Relaxed structures from a DFT study of rutile TiO2 with 2 Al for Ti and 1 O vacancy in 8 formula units; lowest arrangement found, (001) film at -2% biaxial strain

They can include metastable forms, forms that only their symmetry keeps from distorting, and reference structures, such as a clean host or a free molecule. Many lattices were held, and may come from another functional. Learned potentials proposed many of the starting structures, and made any amorphous part.

A crystal, started in the rutile structure (Al2Ti6O15), loosely relaxed in PBEsol while clamped as a (001) film:
{"group": "Cm", "cell": {"a": 13.525, "b": 6.198, "c": 6.409, "beta": 117.92}, "sites": [["Al", "2a", 0.372, 0.5, 0.3705], ["Al", "2a", 0.4014, 0, 0.9209], ["O", "2a", 0.0074, 0.5, 0.8134], ["O", "2a", 0.0122, 0.5, 0.2178], ["O", "2a", 0.2557, 0.5, 0.4491], ["O", "2a", 0.2573, 0.5, 0.056], ["O", "2a", 0.2606, 0, 0.9106], ["O", "2a", 0.4939, 0.5, 0.6931], ["O", "2a", 0.4972, 0.5, 0.3062], ["O", "4b", 0.1325, 0.2979, 0.6277], ["O", "4b", 0.135, 0.1897, 0.1348], ["O", "4b", 0.3743, 0.1962, 0.3752], ["O", "4b", 0.3822, 0.2952, 0.8752], ["Ti", "2a", 0.0012, 0.5, 0.5001], ["Ti", "2a", 0.0021, 0, 0.0178], ["Ti", "2a", 0.1059, 0, 0.6268], ["Ti", "2a", 0.1363, 0.5, 0.1174], ["Ti", "2a", 0.2575, 0, 0.1897], ["Ti", "2a", 0.2577, 0.5, 0.7408]]}

A crystal, started in the rutile structure (Al2Ti6O15), relaxed in r2SCAN+rVV10 while clamped as a (001) film:
{"group": "Cm", "cell": {"a": 13.525, "b": 6.19, "c": 6.378, "beta": 117.62}, "sites": [["Al", "2a", 0.3738, 0.5, 0.3775], ["Al", "2a", 0.4023, 0, 0.9258], ["O", "2a", 0.0083, 0.5, 0.8206], ["O", "2a", 0.0119, 0.5, 0.2218], ["O", "2a", 0.2588, 0.5, 0.0655], ["O", "2a", 0.2596, 0.5, 0.4614], ["O", "2a", 0.2624, 0, 0.9149], ["O", "2a", 0.4956, 0.5, 0.6968], ["O", "2a", 0.498, 0.5, 0.3099], ["O", "4b", 0.1335, 0.2984, 0.6326], ["O", "4b", 0.1368, 0.1903, 0.1386], ["O", "4b", 0.3756, 0.1967, 0.3822], ["O", "4b", 0.384, 0.2947, 0.8822], ["Ti", "2a", 0.0016, 0.5, 0.5272], ["Ti", "2a", 0.0031, 0, 0.0194], ["Ti", "2a", 0.1076, 0, 0.6289], ["Ti", "2a", 0.138, 0.5, 0.1681], ["Ti", "2a", 0.259, 0.5, 0.7741], ["Ti", "2a", 0.2595, 0, 0.1952]]}

A crystal, started in the rutile structure (Al2Ti6O15), relaxed in LDA while clamped as a (001) film:
{"group": "Cm", "cell": {"a": 13.423, "b": 6.15, "c": 6.334, "beta": 117.73}, "sites": [["Al", "2a", 0.3737, 0.5, 0.3772], ["Al", "2a", 0.4022, 0, 0.9255], ["O", "2a", 0.0092, 0.5, 0.8216], ["O", "2a", 0.0128, 0.5, 0.2238], ["O", "2a", 0.258, 0.5, 0.0645], ["O", "2a", 0.2593, 0.5, 0.462], ["O", "2a", 0.2618, 0, 0.9133], ["O", "2a", 0.4947, 0.5, 0.6977], ["O", "2a", 0.4987, 0.5, 0.3108], ["O", "4b", 0.1333, 0.2985, 0.6333], ["O", "4b", 0.1368, 0.1903, 0.1378], ["O", "4b", 0.3757, 0.1965, 0.3816], ["O", "4b", 0.3839, 0.2953, 0.8827], ["Ti", "2a", 0.0022, 0.5, 0.5267], ["Ti", "2a", 0.0038, 0, 0.0202], ["Ti", "2a", 0.1073, 0, 0.6307], ["Ti", "2a", 0.1378, 0.5, 0.1661], ["Ti", "2a", 0.259, 0.5, 0.7731], ["Ti", "2a", 0.2594, 0, 0.1946]]}
